Relaxed surfaces of Ag2CdSiSe4 (I-42m)

Miller indices refer to the conventional cell with roughly a = 6.0 Å, c = 12.0 Å. A slab's termination, or an adsorbate's site, needn't be the most stable one. Unless it was free, the lattice is the bulk crystal's, which may come from another functional.

A (001) slab (4 Ag, 2 Cd, 8 Se and 2 Si atoms), relaxed in RPBE with the first 11 atoms held:
16
Lattice="5.9776 0 0 0 5.9776 0 0 0 26.7888" pbc="T T F"
Ag 0 2.989 7.172
Se 1.941 1.486 7.597
Se 4.037 4.492 7.597
Cd 0 0 8.976
Si 2.989 2.989 9.068
Se 4.4 1.761 10.469
Se 1.578 4.217 10.469
Ag 2.989 0 11.895
Ag 0 2.989 12.394
Se 1.411 1.228 13.82
Se 4.567 4.75 13.82
Si 5.974 0.004 15.221
Cd 2.977 2.999 15.308
Se 4.927 1.508 16.689
Se 1.044 4.48 16.694
Ag 2.984 0.008 17.113

A (001) slab with O added as an adsorbate (4 Ag, 2 Cd, 1 O, 8 Se and 2 Si atoms), relaxed in r2SCAN+rVV10 with the first 11 atoms held:
17
Lattice="5.8046 0 0 0 5.8046 0 0 0 26.4102" pbc="T T F"
Ag 0 2.902 7.233
Se 1.906 1.396 7.536
Se 3.899 4.409 7.536
Cd 0 0 8.911
Si 2.902 2.902 8.97
Se 4.321 1.745 10.359
Se 1.483 4.06 10.359
Ag 2.902 0 11.613
Ag 0 2.902 12.297
Se 1.419 1.157 13.551
Se 4.386 4.647 13.551
Si 5.725 0.107 14.897
Cd 2.6 3.149 15.044
O 5.09 1.475 15.523
Se 0.654 4.422 16.458
Ag 2.453 0.193 16.92
Se 4.102 1.951 17.007

A (001) slab (4 Ag, 2 Cd, 8 Se and 2 Si atoms), relaxed in r2SCAN+rVV10 with the first 11 atoms held:
16
Lattice="5.8046 0 0 0 5.8046 0 0 0 26.4102" pbc="T T F"
Ag 0 2.902 7.233
Se 1.906 1.396 7.536
Se 3.899 4.409 7.536
Cd 0 0 8.911
Si 2.902 2.902 8.97
Se 4.321 1.745 10.359
Se 1.483 4.06 10.359
Ag 2.902 0 11.613
Ag 0 2.902 12.297
Se 1.419 1.157 13.551
Se 4.386 4.647 13.551
Si 0.001 5.803 14.94
Cd 2.905 2.899 14.999
Se 4.808 1.504 16.373
Se 0.995 4.296 16.376
Ag 2.903 5.802 16.667
